Relaxed crystal structures

Ca2PbZrSi2O10 (P-1), relaxed in r2SCAN:
{"group": "P-1", "cell": {"a": 5.658, "b": 5.567, "c": 7.423, "alpha": 103.31, "beta": 103.16, "gamma": 106.5}, "sites": [["Ca", "2i", 0.8256, 0.1416, 0.3057], ["Pb", "1h", 0.5, 0.5, 0.5], ["Zr", "1e", 0.5, 0.5, 0], ["Si", "2i", 0.8299, 0.1954, 0.7448], ["O", "2i", 0.432, 0.6182, 0.758], ["O", "2i", 0.1115, 0.2339, 0.8886], ["O", "2i", 0.7604, 0.9209, 0.5666], ["O", "2i", 0.1454, 0.5769, 0.3654], ["O", "2i", 0.3901, 0.8035, 0.1471]]}

Ca2PbHfSi2O10 (P-1), relaxed in r2SCAN:
{"group": "P-1", "cell": {"a": 5.641, "b": 5.572, "c": 7.395, "alpha": 103.47, "beta": 103.14, "gamma": 106.47}, "sites": [["Ca", "2i", 0.825, 0.1414, 0.3042], ["Pb", "1h", 0.5, 0.5, 0.5], ["Hf", "1e", 0.5, 0.5, 0], ["Si", "2i", 0.8309, 0.1969, 0.7459], ["O", "2i", 0.4326, 0.6188, 0.7593], ["O", "2i", 0.1138, 0.2362, 0.8902], ["O", "2i", 0.7605, 0.9214, 0.5675], ["O", "2i", 0.1447, 0.5767, 0.3651], ["O", "2i", 0.3894, 0.801, 0.1451]]}

Sr2PbHfSi2O10 (P-1), relaxed in r2SCAN:
{"group": "P-1", "cell": {"a": 5.725, "b": 5.792, "c": 7.427, "alpha": 103.47, "beta": 103.23, "gamma": 106.78}, "sites": [["Sr", "2i", 0.8276, 0.1461, 0.2838], ["Pb", "1h", 0.5, 0.5, 0.5], ["Hf", "1e", 0.5, 0.5, 0], ["Si", "2i", 0.8257, 0.1972, 0.7508], ["O", "2i", 0.4328, 0.5974, 0.7558], ["O", "2i", 0.1122, 0.2523, 0.8965], ["O", "2i", 0.7509, 0.9215, 0.5829], ["O", "2i", 0.1601, 0.5926, 0.3667], ["O", "2i", 0.3808, 0.7946, 0.1288]]}

Ca2PbSnSi2O10 (P-1), relaxed in r2SCAN:
{"group": "P-1", "cell": {"a": 11.324, "b": 5.558, "c": 7.261, "alpha": 102.94, "beta": 103.79, "gamma": 106.53}, "sites": [["Pb", "1g", 0, 0.5, 0.5], ["Pb", "1c", 0, 0.5, 0], ["Sn", "1h", 0.5, 0.5, 0.5], ["Sn", "1e", 0.5, 0.5, 0], ["Ca", "2i", 0.1708, 0.1439, 0.3023], ["Ca", "2i", 0.6604, 0.15, 0.2782], ["Si", "2i", 0.1672, 0.1911, 0.7517], ["Si", "2i", 0.6565, 0.1861, 0.7455], ["O", "2i", 0.9553, 0.6156, 0.7516], ["O", "2i", 0.4608, 0.5939, 0.7508], ["O", "2i", 0.7986, 0.2225, 0.8917], ["O", "2i", 0.3083, 0.2349, 0.9042], ["O", "2i", 0.1363, 0.917, 0.5718], ["O", "2i", 0.6191, 0.9019, 0.5717], ["O", "2i", 0.8243, 0.5802, 0.3602], ["O", "2i", 0.337, 0.59, 0.3715], ["O", "2i", 0.947, 0.8268, 0.1459], ["O", "2i", 0.4468, 0.8138, 0.131]]}

Ca2PbSnSi2O10 (P21/m), relaxed in r2SCAN:
{"group": "P2_1/m", "cell": {"a": 7.655, "b": 6.844, "c": 8.175, "beta": 90.22}, "sites": [["Ca", "2a", 0, 0, 0], ["Ca", "2d", 0.5, 0, 0.5], ["Pb", "2e", 0.3601, 0.25, 0.2078], ["Sn", "2e", 0.8607, 0.25, 0.2898], ["Si", "2e", 0.1229, 0.25, 0.621], ["Si", "2e", 0.6243, 0.25, 0.8801], ["O", "2e", 0.0919, 0.25, 0.1594], ["O", "2e", 0.6068, 0.25, 0.3436], ["O", "2e", 0.2943, 0.25, 0.499], ["O", "2e", 0.786, 0.25, 0.014], ["O", "2e", 0.4337, 0.25, 0.9656], ["O", "2e", 0.9426, 0.25, 0.5174], ["O", "4f", 0.1295, 0.0552, 0.7404], ["O", "4f", 0.6385, 0.0624, 0.7555]]}
